Relaxed structures: Pnma Sb2Se3(100) on I-42d CuInSe2(110)

2 cells of Sb2Se3(100) on 2 of CuInSe2(110), with [010] along [1-10]; the film is strained by +2.5% and −0.2% in the plane and −0.7% along its normal. The learned potential PET-MAD placed the film on the substrate, for up to three pairs of terminations. DFT then relaxed up to 6 Å on each side of the interface, with the rest of the substrate held and the rest of the film rigid, and the same atoms of each slab alone.

The interface (22 Cu, 22 In, 32 Sb and 92 Se atoms), relaxed in r2SCAN+rVV10:
168
Lattice="4.7131 6.689 0 -9.4933 6.689 0 0 0 60.48" pbc="T T F"
Se -6.941 7.616 7.18
Se 0.162 7.616 7.18
Se -2.388 4.078 7.347
Se -4.778 10.767 7.347
In -9.012 6.515 8.052
In -1.908 6.515 8.052
Cu -6.826 9.763 8.068
Cu 0.277 9.763 8.068
Cu -6.184 6.815 9.289
Cu 0.919 6.815 9.289
Se -5.91 4.343 9.392
Se 1.193 4.343 9.392
In -1.187 3.265 9.494
In -3.577 9.954 9.494
Se -3.761 7.378 9.624
Se 3.342 7.378 9.624
Se -7.209 7.451 11.393
Se -0.106 7.451 11.393
In -4.744 3.377 11.516
In 2.359 3.377 11.516
Cu -2.399 6.683 11.5
Cu 4.705 6.683 11.5
Se -2.302 4.273 11.65
Se -4.692 10.962 11.65
Se -1.115 0.937 13.441
Se -3.506 7.626 13.441
Cu -1.195 3.345 13.565
In -5.942 6.689 13.565
In 1.161 6.689 13.565
Cu -3.585 10.034 13.565
Se 1.099 4.08 13.688
Se -1.291 10.769 13.688
Se -2.453 4.08 15.487
Se -4.843 10.769 15.487
In 0 0 15.61
Cu -4.747 3.344 15.61
Cu 2.357 3.344 15.61
In -2.39 6.689 15.61
Se -7.057 7.626 15.734
Se 0.046 7.626 15.734
Se -5.862 4.282 17.532
Se 1.241 4.282 17.532
In -1.195 3.345 17.656
Cu -5.942 6.689 17.656
Cu 1.161 6.689 17.656
In -3.585 10.034 17.656
Se -3.648 7.424 17.779
Se 3.455 7.424 17.779
Se -7.199 7.424 19.578
Se -0.096 7.424 19.578
Cu 0 0 19.702
In -4.747 3.344 19.702
In 2.357 3.344 19.702
Cu -2.39 6.689 19.702
Se -2.31 4.282 19.825
Se -4.701 10.971 19.825
Se -1.115 0.937 21.624
Se -3.506 7.626 21.624
Cu -1.195 3.345 21.747
In -5.942 6.689 21.747
In 1.161 6.689 21.747
Cu -3.585 10.034 21.747
Se 1.099 4.08 21.871
Se -1.291 10.769 21.871
Se -2.458 4.084 23.653
Se -4.835 10.77 23.661
Cu -4.761 3.375 23.839
In -2.417 6.694 23.805
In 4.695 6.687 23.807
Cu -7.118 10.029 23.778
Se -7.076 7.63 23.924
Se 0.022 7.647 23.904
Se -5.922 4.383 25.707
Se 1.306 4.383 25.661
In -1.07 3.362 25.758
Cu 1.106 6.828 25.924
Se -3.738 7.452 25.947
In -3.613 10.066 25.864
Cu -6.081 6.802 25.962
Se 3.456 7.454 25.97
Cu -2.061 6.445 27.232
In 0.304 9.591 27.174
In -7.07 9.954 27.731
Cu 0.015 0.067 27.95
Se -2.289 4.193 27.895
Se -0.029 7.246 27.979
Se -7.16 7.416 28.011
Se -4.691 10.993 28.042
Se 1.087 4.231 29.945
Se -1.286 0.909 29.963
Sb 3.51 5.092 30.942
Sb -8.336 8.307 30.859
Se -2.696 4.44 31.293
Se -0.333 7.738 31.309
Se -5.433 8.826 32.211
Se -3.097 12.177 32.199
Sb -3.19 2.276 32.777
Sb -0.883 5.631 32.83
Sb -5.058 6.071 33.146
Sb -2.713 9.415 33.158
Se 0.37 2.246 33.343
Se 2.684 5.591 33.373
Se -4.967 3.512 34.372
Se -2.661 6.875 34.405
Sb -6.62 9.55 34.438
Sb -4.2 12.898 34.474
Se -6.208 6.847 35.34
Se -3.824 10.222 35.349
Se -2.509 1.848 36.297
Se -0.153 5.193 36.297
Sb -2.771 4.55 37.068
Sb -0.414 7.895 37.068
Se 1.074 1.837 37.293
Se 3.43 5.181 37.293
Se -5.522 3.972 38.148
Se -3.166 7.316 38.148
Sb -1.208 0.933 38.44
Sb 1.148 4.278 38.44
Sb -6.244 7 39.141
Sb -3.887 10.344 39.141
Se -1.903 3.944 39.438
Se 0.454 7.288 39.438
Se -8.499 6.087 40.301
Se -6.143 9.431 40.301
Sb -4.673 3.363 40.526
Sb -2.317 6.707 40.526
Se -4.928 6.077 41.284
Se -2.571 9.421 41.284
Se -1.361 1.066 42.247
Se 0.996 4.41 42.247
Sb -8.243 8.386 43.024
Sb -5.887 11.73 43.024
Se -2.584 4.418 43.242
Se -0.227 7.762 43.242
Se -7.839 5.613 44.098
Se -5.482 8.957 44.098
Sb -2.668 1.978 44.389
Sb -0.311 5.322 44.389
Sb -4.769 5.942 45.095
Sb -2.412 9.286 45.095
Se 0.391 2.307 45.397
Se 2.747 5.652 45.397
Se -4.864 3.51 46.253
Se -2.508 6.855 46.253
Sb -8.702 6.212 46.47
Sb -6.345 9.557 46.47
Se -6.078 6.862 47.24
Se -3.721 10.207 47.24
Se -2.509 1.848 48.201
Se -0.153 5.193 48.201
Sb -2.812 4.532 49.005
Sb -0.455 7.876 49.005
Se 1.081 1.829 49.255
Se 3.438 5.174 49.255
Se -5.517 3.972 50.058
Se -3.16 7.317 50.058
Sb -1.263 0.967 50.355
Sb 1.094 4.311 50.355
Sb -6.418 7.115 51.203
Sb -4.062 10.459 51.203
Se -1.875 3.912 51.33
Se 0.482 7.256 51.33
Sb -4.744 3.419 52.439
Se -8.575 6.131 52.443
Sb -2.388 6.763 52.439
Se -6.219 9.476 52.443
Se -4.934 6.065 53.268
Se -2.578 9.409 53.268

The strained slab of Pnma Sb2Se3(100) alone (32 Sb and 48 Se atoms), relaxed in r2SCAN+rVV10:
80
Lattice="4.7131 6.689 0 -9.4933 6.689 0 0 0 36" pbc="T T F"
Se -1.371 1.101 6.549
Se 0.986 4.445 6.551
Sb 1.176 1.805 7.364
Se -2.633 4.492 7.364
Sb 3.532 5.15 7.364
Se -0.277 7.837 7.364
Se -7.807 5.633 8.46
Se -5.451 8.977 8.459
Sb -2.852 2.143 8.627
Sb -0.497 5.489 8.629
Sb -4.825 6.036 9.409
Sb -2.468 9.38 9.408
Se 0.424 2.337 9.757
Se 2.781 5.682 9.757
Se -4.836 3.542 10.501
Se -2.479 6.886 10.501
Sb -8.715 6.247 10.798
Sb -6.356 9.589 10.799
Se -6.035 6.886 11.588
Se -3.678 10.23 11.588
Se -2.483 1.912 12.507
Se -0.127 5.256 12.507
Sb -2.745 4.614 13.278
Sb -0.388 7.959 13.278
Se 1.1 1.901 13.503
Se 3.456 5.245 13.503
Se -5.496 4.036 14.358
Se -3.139 7.38 14.358
Sb -1.182 0.997 14.65
Sb 1.174 4.342 14.65
Sb -6.218 7.064 15.351
Sb -3.861 10.408 15.351
Se -1.877 4.007 15.648
Se 0.48 7.352 15.648
Se -8.473 6.151 16.511
Se -6.117 9.495 16.511
Sb -4.647 3.427 16.736
Sb -2.29 6.771 16.736
Se -4.902 6.14 17.494
Se -2.545 9.485 17.494
Se -1.334 1.129 18.457
Se 1.022 4.474 18.457
Sb -8.217 8.45 19.234
Sb -5.861 11.794 19.234
Se -2.558 4.481 19.452
Se -0.201 7.826 19.452
Se -7.813 5.677 20.308
Se -5.456 9.021 20.308
Sb -2.641 2.042 20.599
Sb -0.285 5.386 20.599
Sb -4.742 6.006 21.305
Sb -2.386 9.35 21.305
Se 0.417 2.371 21.607
Se 2.773 5.716 21.607
Se -4.838 3.574 22.463
Se -2.482 6.918 22.463
Sb -8.676 6.276 22.68
Sb -6.319 9.621 22.68
Se -6.051 6.926 23.45
Se -3.695 10.271 23.45
Se -2.483 1.912 24.411
Se -0.127 5.256 24.411
Sb -2.785 4.596 25.215
Sb -0.429 7.94 25.215
Se 1.107 1.893 25.465
Se 3.464 5.238 25.465
Se -5.491 4.036 26.268
Se -3.134 7.38 26.268
Sb -1.237 1.031 26.565
Sb 1.12 4.375 26.565
Sb -6.392 7.179 27.413
Sb -4.036 10.523 27.413
Se -1.848 3.976 27.54
Se 0.508 7.32 27.54
Sb -4.718 3.482 28.649
Sb -2.361 6.827 28.649
Se -8.549 6.195 28.652
Se -6.193 9.54 28.652
Se -4.908 6.129 29.478
Se -2.551 9.473 29.478
